Relaxed surfaces of NiIn (Pm-3m)

Miller indices refer to the conventional cell with roughly a = 3.1 Å. A slab's termination, or an adsorbate's site, needn't be the most stable one. Unless it was free, the lattice is the bulk crystal's, which may come from another functional.

A (110) slab (4 In and 4 Ni atoms), relaxed in r2SCAN:
8
Lattice="3.1142 0 0 0 4.4041 0 0 0 20.9462" pbc="T T F"
In 1.557 2.202 6.998
Ni 0 0 7.323
In 1.557 0 9.374
Ni 0 2.202 9.388
Ni 0 0 11.558
In 1.557 2.202 11.572
Ni 0 2.202 13.623
In 1.557 0 13.948

A (110) slab with H added as an adsorbate (1 H, 16 In and 16 Ni atoms), relaxed in r2SCAN with the first 16 atoms held:
33
Lattice="6.2284 4.4041 0 -6.2284 4.4041 0 0 0 20.9462" pbc="T T F"
In -1.557 2.202 5.748
In 1.557 2.202 5.748
In -1.557 6.606 5.748
In 1.557 6.606 5.748
Ni 0 0 6.073
Ni -3.114 4.404 6.073
Ni 0 4.404 6.073
Ni 3.114 4.404 6.073
Ni -3.114 2.202 8.138
Ni 0 2.202 8.138
Ni 3.114 2.202 8.138
In -4.671 4.404 8.124
In -1.557 4.404 8.124
In 1.557 4.404 8.124
In 4.671 4.404 8.124
Ni 0 6.606 8.138
In -1.557 2.202 10.278
In 1.513 2.202 10.344
Ni -3.11 4.423 10.323
Ni -0.004 4.423 10.323
Ni 3.118 4.386 10.323
In -1.557 6.606 10.313
In 1.602 6.606 10.344
Ni -0.004 8.79 10.323
Ni -2.936 2.202 12.448
Ni -0.178 2.202 12.448
Ni 3.035 2.202 12.379
Ni 0.079 6.606 12.379
In 4.671 4.272 12.666
In -4.671 4.404 12.711
In 1.557 4.404 12.711
In -1.557 4.536 12.666
H -1.557 2.202 13.351

A (110) slab with H added as an adsorbate (1 H, 16 In and 16 Ni atoms), relaxed in r2SCAN with the first 16 atoms held:
33
Lattice="6.2284 4.4041 0 -6.2284 4.4041 0 0 0 20.9462" pbc="T T F"
In -1.557 2.202 5.748
In 1.557 2.202 5.748
In -1.557 6.606 5.748
In 1.557 6.606 5.748
Ni 0 0 6.073
Ni -3.114 4.404 6.073
Ni 0 4.404 6.073
Ni 3.114 4.404 6.073
Ni -3.114 2.202 8.138
Ni 0 2.202 8.138
Ni 3.114 2.202 8.138
In -4.671 4.404 8.124
In -1.557 4.404 8.124
In 1.557 4.404 8.124
In 4.671 4.404 8.124
Ni 0 6.606 8.138
Ni 0 0.018 10.331
In -1.556 2.211 10.338
In 1.558 2.21 10.333
Ni -3.119 4.411 10.315
Ni 3.117 4.412 10.312
In -1.547 6.607 10.295
In 1.547 6.607 10.296
Ni 0 4.378 10.366
Ni -3.173 2.247 12.361
Ni 3.173 2.246 12.357
Ni -0.004 6.656 12.365
Ni 0.01 2.247 12.478
In -4.667 4.438 12.681
In -1.561 4.446 12.702
In 4.663 4.441 12.68
In 1.561 4.451 12.7
H 0.055 1.842 13.9

A (110) slab with S added as an adsorbate (16 In, 16 Ni and 1 S atoms), relaxed in r2SCAN with the first 16 atoms held:
33
Lattice="6.2284 4.4041 0 -6.2284 4.4041 0 0 0 20.9462" pbc="T T F"
In -1.557 2.202 5.748
In 1.557 2.202 5.748
In -1.557 6.606 5.748
In 1.557 6.606 5.748
Ni 0 0 6.073
Ni -3.114 4.404 6.073
Ni 0 4.404 6.073
Ni 3.114 4.404 6.073
Ni -3.114 2.202 8.138
Ni 0 2.202 8.138
Ni 3.114 2.202 8.138
In -4.671 4.404 8.124
In -1.557 4.404 8.124
In 1.557 4.404 8.124
In 4.671 4.404 8.124
Ni 0 6.606 8.138
In -1.519 2.202 10.295
Ni -3.145 4.379 10.333
Ni 0.03 4.429 10.333
Ni 3.084 4.429 10.333
In -1.595 6.606 10.295
In 1.557 6.606 10.277
Ni 0.03 8.784 10.333
In 1.557 2.202 10.387
Ni -3.043 2.202 12.337
Ni -0.072 6.606 12.337
Ni -0.106 2.202 12.487
Ni -3.008 6.606 12.487
In -4.671 4.249 12.682
In -1.557 4.404 12.694
In 4.671 4.404 12.694
In 1.557 4.56 12.682
S 1.557 2.202 13.948

A (110) slab (7 In and 7 Ni atoms), relaxed in r2SCAN:
14
Lattice="3.1142 0 0 0 4.4041 0 0 0 27.5524" pbc="T T F"
In 1.557 2.202 6.996
Ni 0 0 7.319
In 1.557 0 9.374
Ni 0 2.202 9.387
Ni 0 0 11.57
In 1.557 2.202 11.577
In 1.557 0 13.776
Ni 0 2.202 13.776
Ni 0 0 15.983
In 1.557 2.202 15.976
In 1.557 0 18.178
Ni 0 2.202 18.165
Ni 0 0 20.234
In 1.557 2.202 20.556

A (211) slab (24 In and 24 Ni atoms), relaxed in r2SCAN:
48
Lattice="5.394 0 0 0 8.8083 0 0 0 29.5964" pbc="T T F"
In 2.82 0 7.22
Ni 0.027 0 7.649
In 1.036 2.278 8.262
In 1.036 6.53 8.262
Ni 3.739 2.044 8.621
Ni 3.739 6.764 8.621
In 4.503 4.404 9.385
Ni 1.861 4.404 9.632
Ni 1.781 0 9.841
In 4.511 0 9.973
Ni 0.015 2.32 10.906
Ni 0.015 6.488 10.906
In 2.687 2.221 10.993
In 2.687 6.587 10.993
Ni 3.722 4.404 12.1
In 0.965 4.404 12.203
In 0.841 0 12.323
Ni 3.454 0 12.42
In 4.502 2.219 13.497
In 4.502 6.589 13.497
Ni 1.791 2.191 13.555
Ni 1.791 6.617 13.555
In 2.776 4.404 14.697
Ni 5.273 0 14.832
Ni 0.121 4.404 14.765
In 2.618 0 14.9
Ni 3.603 2.213 16.042
Ni 3.603 6.595 16.042
In 0.891 2.185 16.1
In 0.891 6.623 16.1
Ni 1.94 4.404 17.176
In 4.553 4.404 17.273
In 4.429 0 17.394
Ni 1.672 0 17.496
In 2.707 2.183 18.603
In 2.707 6.625 18.603
Ni 5.379 2.084 18.691
Ni 5.379 6.724 18.691
In 0.883 4.404 19.623
Ni 3.613 4.404 19.756
Ni 3.533 0 19.964
In 0.891 0 20.212
Ni 1.655 2.36 20.975
Ni 1.655 6.448 20.975
In 4.358 2.126 21.335
In 4.358 6.683 21.335
Ni 5.367 4.404 21.947
In 2.574 4.404 22.376

A (221) slab (30 In and 30 Ni atoms), relaxed in r2SCAN:
60
Lattice="6.9636 0 0 -2.7854 8.3563 0 0 0 29.911" pbc="T T F"
In 0.733 0.191 7.289
In 3.667 1.106 7.944
In 1.993 5.202 7.97
Ni 0.096 7.021 7.993
Ni 1.619 2.608 8.073
Ni 2.714 7.71 8.654
Ni 3.923 3.56 8.903
In 4.861 6.057 8.966
In -0.735 2.205 9.051
Ni 0 4.674 9.732
Ni 1.526 0.481 9.815
In 0.729 7.186 10.369
In 2.021 3.012 10.493
Ni 2.84 5.579 10.71
Ni 4.211 1.409 10.76
In 3.524 8.145 11.149
In 4.884 3.943 11.323
Ni -1.445 6.507 11.739
Ni -0.08 2.281 11.902
In 2.108 0.692 12.387
In 0.675 4.889 12.365
Ni 1.505 7.477 12.864
Ni 2.787 3.265 13.017
In 4.86 1.64 13.426
In 3.485 5.798 13.351
Ni 4.138 8.337 13.799
Ni 5.542 4.184 13.969
In -0.689 6.737 14.361
In 0.672 2.545 14.456
Ni 2.785 0.928 14.955
Ni 1.393 5.107 14.955
In 2.113 7.668 15.455
In 3.475 3.476 15.55
Ni 4.207 6.029 15.942
Ni 5.611 1.876 16.112
In 0.711 0.217 16.485
In -0.699 4.416 16.56
Ni -0.002 6.948 16.894
Ni 1.28 2.737 17.047
In 3.463 1.165 17.524
In 2.111 5.324 17.546
Ni 2.865 7.932 18.009
Ni 4.231 3.706 18.172
In 4.865 6.27 18.588
In 6.225 2.069 18.762
Ni 1.36 0.448 19.151
Ni -0.054 4.634 19.201
In 0.765 7.201 19.418
In 2.057 3.027 19.542
Ni 4.045 1.376 20.096
Ni 2.786 5.539 20.179
In 4.888 4.156 20.945
In 3.521 8.008 20.86
Ni -1.137 6.654 21.008
Ni 0.071 2.503 21.257
Ni 1.166 7.605 21.838
Ni 2.689 3.193 21.918
In 0.793 5.011 21.941
In 1.904 0.751 21.967
In 4.838 1.666 22.622

A (111) slab (18 In and 18 Ni atoms), relaxed in r2SCAN:
36
Lattice="4.4041 0 0 0 7.6282 0 0 0 30.5219" pbc="T T F"
Ni 0 7.604 7.612
In 0 2.513 7.927
In 2.202 6.315 7.867
Ni 2.202 1.187 8.949
Ni 0 5.124 8.93
In 2.202 3.813 9.686
In 0 7.606 10.041
Ni 0 2.607 10.657
Ni 2.202 6.275 10.785
In 2.202 1.289 11.63
In 0 5.052 11.655
Ni 2.202 3.818 12.541
Ni 0 7.591 12.666
In 0 2.543 13.407
In 2.202 6.34 13.467
Ni 2.202 1.29 14.331
Ni 0 5.067 14.42
In 0 0 15.261
In 2.202 3.814 15.261
Ni 0 2.561 16.101
Ni 2.202 6.339 16.191
In 2.202 1.289 17.055
In 0 5.086 17.115
Ni 0 0.038 17.856
Ni 2.202 3.81 17.981
In 0 2.576 18.867
In 2.202 6.339 18.892
Ni 2.202 1.353 19.737
Ni 0 5.021 19.865
In 0 0.022 20.481
In 2.202 3.815 20.836
Ni 0 2.505 21.592
Ni 2.202 6.441 21.573
In 0 5.115 22.595
In 2.202 1.313 22.655
Ni 0 0.024 22.91
